Relaxed crystal structures

AgCu2PS4 (Pmn21), relaxed in r2SCAN+rVV10:
{"group": "Pmn2_1", "cell": {"a": 7.597, "b": 6.232, "c": 6.153}, "sites": [["Ag", "2a", 0, 0.1487, 0], ["Cu", "4b", 0.2487, 0.3182, 0.5002], ["P", "2a", 0, 0.8133, 0.5086], ["S", "2a", 0, 0.1357, 0.5943], ["S", "2a", 0, 0.779, 0.1734], ["S", "4b", 0.2213, 0.6621, 0.6335]]}

Li2CeP2 (P-3m1), relaxed in r2SCAN+rVV10:
{"group": "P-3m1", "cell": {"a": 4.138, "c": 6.633}, "sites": [["Li", "2d", "1/3", "2/3", 0.3789], ["Ce", "1a", 0, 0, 0], ["P", "2d", "1/3", "2/3", 0.7682]]}

K2P2S6 (Immm), relaxed in r2SCAN+rVV10:
{"group": "Immm", "cell": {"a": 6.828, "b": 8.12, "c": 9.082}, "sites": [["K", "4g", 0, 0.2581, 0], ["P", "4i", 0, 0, 0.3383], ["S", "4h", 0, 0.1926, 0.5], ["S", "8m", 0.2478, 0, 0.2267]]}

Pb2P2Se6 (P21/c), relaxed in r2SCAN+rVV10:
{"group": "P2_1/c", "cell": {"a": 6.955, "b": 7.669, "c": 11.829, "beta": 124.43}, "sites": [["Pb", "4e", 0.2148, 0.1125, 0.2522], ["P", "4e", 0.1236, 0.6079, 0.0635], ["Se", "4e", 0.1082, 0.192, 0.9441], ["Se", "4e", 0.2779, 0.7022, 0.956], ["Se", "4e", 0.3755, 0.0028, 0.7659]]}

Na3Sr3GaP4 (P63mc), relaxed in r2SCAN+rVV10:
{"group": "P6_3mc", "cell": {"a": 9.335, "c": 7.356}, "sites": [["Na", "6c", 0.1342, 0.8658, 0], ["Sr", "6c", 0.4775, 0.5225, 0.3311], ["Ga", "2b", "1/3", "2/3", 0.7061], ["P", "2b", "1/3", "2/3", 0.0445], ["P", "6c", 0.1904, 0.8096, 0.6117]]}

LiVP2O7 (P21), relaxed in r2SCAN+rVV10:
{"group": "P2_1", "cell": {"a": 4.79, "b": 8.088, "c": 6.975, "beta": 109.45}, "sites": [["Li", "2a", 0.1763, 0, 0.1739], ["V", "2a", 0.2171, 0.3628, 0.2284], ["P", "2a", 0.2042, 0.0778, 0.5839], ["P", "2a", 0.404, 0.683, 0.0224], ["O", "2a", 0.0632, 0.5412, 0.354], ["O", "2a", 0.1272, 0.1639, 0.3808], ["O", "2a", 0.1896, 0.8281, 0.9788], ["O", "2a", 0.248, 0.5179, 0.0062], ["O", "2a", 0.3888, 0.1833, 0.1024], ["O", "2a", 0.389, 0.9233, 0.5877], ["O", "2a", 0.4007, 0.2113, 0.7445]]}
